Relaxed crystal structures

Ca3CdS4 (Pm-3m), relaxed in r2SCAN:
{"group": "Pm-3m", "cell": {"a": 5.64}, "sites": [["Cd", "1a", 0, 0, 0], ["Ca", "3c", 0, 0.5, 0.5], ["S", "3d", 0.5, 0, 0], ["S", "1b", 0.5, 0.5, 0.5]]}

Ba6Cd2As2S5 (R-3m), relaxed in r2SCAN:
{"group": "R-3m", "cell": {"a": 4.543, "c": 78.854}, "sites": [["Ba", "6c", 0, 0, 0.3098], ["Ba", "6c", 0, 0, 0.0706], ["Ba", "6c", 0, 0, 0.4509], ["Cd", "6c", 0, 0, 0.1793], ["As", "6c", 0, 0, 0.1435], ["S", "3a", 0, 0, 0], ["S", "6c", 0, 0, 0.3804], ["S", "6c", 0, 0, 0.2393]]}

Sr6Cd2As2S5 (R-3m), relaxed in r2SCAN:
{"group": "R-3m", "cell": {"a": 4.351, "c": 74.38}, "sites": [["Sr", "6c", 0, 0, 0.3102], ["Sr", "6c", 0, 0, 0.0694], ["Sr", "6c", 0, 0, 0.4489], ["Cd", "6c", 0, 0, 0.1797], ["As", "6c", 0, 0, 0.1413], ["S", "3a", 0, 0, 0], ["S", "6c", 0, 0, 0.3796], ["S", "6c", 0, 0, 0.2408]]}

NaSr3CdAsS3 (R3m), relaxed in r2SCAN:
{"group": "R3m", "cell": {"a": 4.374, "c": 42.984}, "sites": [["Na", "3a", 0, 0, 0.3111], ["Sr", "3a", 0, 0, 0.7067], ["Sr", "3a", 0, 0, 0.1197], ["Sr", "3a", 0, 0, 0.5327], ["Cd", "3a", 0, 0, 0.9305], ["As", "3a", 0, 0, 0.2444], ["S", "3a", 0, 0, 0.0003], ["S", "3a", 0, 0, 0.4132], ["S", "3a", 0, 0, 0.8262]]}

LiSr3CdAsS3 (R3m), relaxed in r2SCAN:
{"group": "R3m", "cell": {"a": 4.324, "c": 42.341}, "sites": [["Li", "3a", 0, 0, 0.317], ["Sr", "3a", 0, 0, 0.7119], ["Sr", "3a", 0, 0, 0.1269], ["Sr", "3a", 0, 0, 0.5418], ["Cd", "3a", 0, 0, 0.9405], ["As", "3a", 0, 0, 0.254], ["S", "3a", 0, 0, 0.0045], ["S", "3a", 0, 0, 0.4188], ["S", "3a", 0, 0, 0.8338]]}

KBaSr2CdAsS3 (Pm), relaxed in r2SCAN:
{"group": "Pm", "cell": {"a": 7.639, "b": 4.428, "c": 15.862, "beta": 90.11}, "sites": [["As", "1a", 0.3333, 0, 0.993], ["As", "1b", 0.8336, 0.5, 0.027], ["Cd", "1a", 0.6666, 0, 0.0133], ["Cd", "1b", 0.1649, 0.5, 1.0037], ["Ba", "1a", 0.0031, 0, 0.1884], ["K", "1b", 0.4996, 0.5, 0.1861], ["S", "1a", 0.3271, 0, 0.2986], ["S", "1b", 0.8424, 0.5, 0.2978], ["Sr", "1a", 0.6645, 0, 0.404], ["Sr", "1b", 0.172, 0.5, 0.406], ["S", "1a", -0.0012, 0, 0.5127], ["S", "1b", 0.5056, 0.5, 0.5117], ["Sr", "1a", 0.3319, 0, 0.6181], ["Sr", "1b", 0.8401, 0.5, 0.6201], ["S", "1a", 0.6634, 0, 0.7281], ["S", "1b", 0.1759, 0.5, 0.7244], ["K", "1a", 0.0035, 0, 0.8359], ["Ba", "1b", 0.4978, 0.5, 0.8345]]}

NaBa2SrCdAsS3 (R3m), relaxed in r2SCAN:
{"group": "R3m", "cell": {"a": 4.489, "c": 44.336}, "sites": [["Na", "3a", 0, 0, 0.3127], ["Sr", "3a", 0, 0, 0.7042], ["Ba", "3a", 0, 0, 0.1176], ["Ba", "3a", 0, 0, 0.5354], ["Cd", "3a", 0, 0, 0.9337], ["As", "3a", 0, 0, 0.2486], ["S", "3a", 0, 0, -0.0004], ["S", "3a", 0, 0, 0.4081], ["S", "3a", 0, 0, 0.826]]}

KBa3CdAsS3 (R3m), relaxed in r2SCAN:
{"group": "R3m", "cell": {"a": 4.562, "c": 49.632}, "sites": [["K", "3a", 0, 0, 0.303], ["Ba", "3a", 0, 0, 0.7028], ["Ba", "3a", 0, 0, 0.1108], ["Ba", "3a", 0, 0, 0.5187], ["Cd", "3a", 0, 0, 0.9073], ["As", "3a", 0, 0, 0.2323], ["S", "3a", 0, 0, 0.0026], ["S", "3a", 0, 0, 0.4106], ["S", "3a", 0, 0, 0.8186]]}

Ca6Cd2As2S5 (R-3m), relaxed in r2SCAN:
{"group": "R-3m", "cell": {"a": 4.173, "c": 70.522}, "sites": [["Ca", "6c", 0, 0, 0.3106], ["Ca", "6c", 0, 0, 0.0682], ["Ca", "6c", 0, 0, 0.447], ["Cd", "6c", 0, 0, 0.18], ["As", "6c", 0, 0, 0.1387], ["S", "3a", 0, 0, 0], ["S", "6c", 0, 0, 0.3788], ["S", "6c", 0, 0, 0.2424]]}

Ca6Cd2As2S5 (Cmmm), relaxed in r2SCAN:
{"group": "Cmmm", "cell": {"a": 5.818, "b": 43.21, "c": 5.856}, "sites": [["Ca", "2b", 0.5, 0, 0], ["Ca", "2d", 0, 0, 0.5], ["Ca", "4i", 0, 0.0647, 0], ["Ca", "4j", 0, 0.4341, 0.5], ["Ca", "4i", 0, 0.3694, 0], ["Ca", "4j", 0, 0.1308, 0.5], ["Ca", "4i", 0, 0.1922, 0], ["Cd", "8m", 0.25, 0.25, 0.2644], ["As", "4i", 0, 0.2901, 0], ["As", "4j", 0, 0.2065, 0.5], ["S", "2a", 0, 0, 0], ["S", "2c", 0.5, 0, 0.5], ["S", "4i", 0, 0.4345, 0], ["S", "4j", 0, 0.0655, 0.5], ["S", "4i", 0, 0.1305, 0], ["S", "4j", 0, 0.3699, 0.5]]}
